Relaxed structures: monolayer PbI2 on Ag(110)

The learned potential PET-MAD placed the sheet on the contact. DFT then relaxed the sheet and the contact's outer planes.

The sheet on a slab of the contact (Ag48I10Pb5), relaxed in r2SCAN+rVV10:
63
Lattice="0 7.8908 0 -11.3893 -3.9454 0 0 0 27.9669" pbc="T T F"
Ag -9.966 -1.973 7.083
Ag -7.118 -1.973 7.083
Ag -9.966 1.973 7.083
Ag -7.118 1.973 7.083
Ag -4.271 1.973 7.083
Ag -1.424 1.973 7.083
Ag -4.271 5.918 7.083
Ag -1.424 5.918 7.083
Ag -8.542 0 8.475
Ag -5.695 0 8.475
Ag -2.847 0 8.475
Ag 0 0 8.475
Ag -8.542 3.945 8.475
Ag -5.695 3.945 8.475
Ag -2.847 3.945 8.475
Ag 0 3.945 8.475
Ag -9.966 -1.973 10.006
Ag -7.118 -1.973 10.006
Ag -9.966 1.973 10.006
Ag -7.118 1.973 10.006
Ag -4.271 1.973 10.006
Ag -1.424 1.973 10.006
Ag -4.271 5.918 10.006
Ag -1.424 5.918 10.006
Ag -8.542 0 11.476
Ag -5.695 0 11.476
Ag -2.847 0 11.476
Ag 0 0 11.476
Ag -8.542 3.945 11.476
Ag -5.695 3.945 11.476
Ag -2.847 3.945 11.476
Ag 0 3.945 11.476
Ag -9.963 -1.974 12.989
Ag -7.119 -1.973 12.987
Ag -9.967 1.972 12.988
Ag -7.116 1.972 12.993
Ag -4.271 1.973 12.987
Ag -1.426 1.972 12.991
Ag -4.271 5.918 12.994
Ag -1.422 5.917 12.986
Ag -11.388 0.009 14.407
Ag -8.541 -0.011 14.409
Ag -5.696 0.001 14.413
Ag -2.845 0.004 14.41
Ag -5.692 3.942 14.412
Ag -2.85 3.938 14.412
Ag -8.543 3.952 14.409
Ag -0.001 7.877 14.408
I -11.255 -2.067 16.977
I -6.657 -2.104 16.992
I -4.42 1.832 16.998
I -8.936 1.87 16.977
I -2.169 5.798 16.985
Pb -8.954 -0.765 18.921
Pb -11.247 3.182 18.91
Pb -2.145 3.175 18.94
Pb -4.413 -0.779 18.962
Pb -6.676 3.17 18.953
I -6.705 0.538 20.831
I -2.11 0.544 20.814
I -11.236 0.557 20.788
I -8.983 4.498 20.796
I -4.404 4.478 20.843

The sheet on a slab of the contact (Ag56I10Pb5), relaxed in r2SCAN+rVV10:
71
Lattice="0 7.8908 0 -11.3893 -3.9454 0 0 0 29.474" pbc="T T F"
Ag -8.542 0 7.108
Ag -5.695 0 7.108
Ag -2.847 0 7.108
Ag 0 0 7.108
Ag -8.542 3.945 7.108
Ag -5.695 3.945 7.108
Ag -2.847 3.945 7.108
Ag 0 3.945 7.108
Ag -9.966 -1.973 8.505
Ag -7.118 -1.973 8.505
Ag -9.966 1.973 8.505
Ag -7.118 1.973 8.505
Ag -4.271 1.973 8.505
Ag -1.424 1.973 8.505
Ag -4.271 5.918 8.505
Ag -1.424 5.918 8.505
Ag -8.542 0 10.017
Ag -5.695 0 10.017
Ag -2.847 0 10.017
Ag 0 0 10.017
Ag -8.542 3.945 10.017
Ag -5.695 3.945 10.017
Ag -2.847 3.945 10.017
Ag 0 3.945 10.017
Ag -9.966 -1.973 11.487
Ag -7.118 -1.973 11.487
Ag -9.966 1.973 11.487
Ag -7.118 1.973 11.487
Ag -4.271 1.973 11.487
Ag -1.424 1.973 11.487
Ag -4.271 5.918 11.487
Ag -1.424 5.918 11.487
Ag -8.542 0 12.975
Ag -5.695 0 12.975
Ag -2.847 0 12.975
Ag 0 0 12.975
Ag -8.542 3.945 12.975
Ag -5.695 3.945 12.975
Ag -2.847 3.945 12.975
Ag 0 3.945 12.975
Ag -9.962 -1.972 14.459
Ag -7.12 -1.971 14.457
Ag -9.97 1.974 14.46
Ag -7.117 1.974 14.466
Ag -4.271 1.974 14.458
Ag -1.428 1.973 14.462
Ag -4.272 5.92 14.467
Ag -1.421 5.92 14.459
Ag -8.543 -0.006 15.883
Ag -5.697 0.001 15.887
Ag -2.847 0.004 15.887
Ag -5.694 3.945 15.886
Ag -2.849 3.942 15.885
Ag -0.001 3.949 15.883
Ag -8.544 3.95 15.885
Ag -0.001 7.886 15.883
I -11.247 -2.067 18.487
I -6.653 -2.09 18.495
I -4.416 1.847 18.499
I -8.936 1.874 18.486
I -2.158 5.808 18.491
Pb -8.952 -0.759 20.427
Pb -11.242 3.187 20.421
Pb -6.675 3.181 20.448
Pb -2.139 3.182 20.438
Pb -4.408 -0.767 20.455
I -11.232 0.56 22.299
I -6.698 0.55 22.331
I -2.107 0.554 22.319
I -8.976 4.506 22.306
I -4.399 4.49 22.34
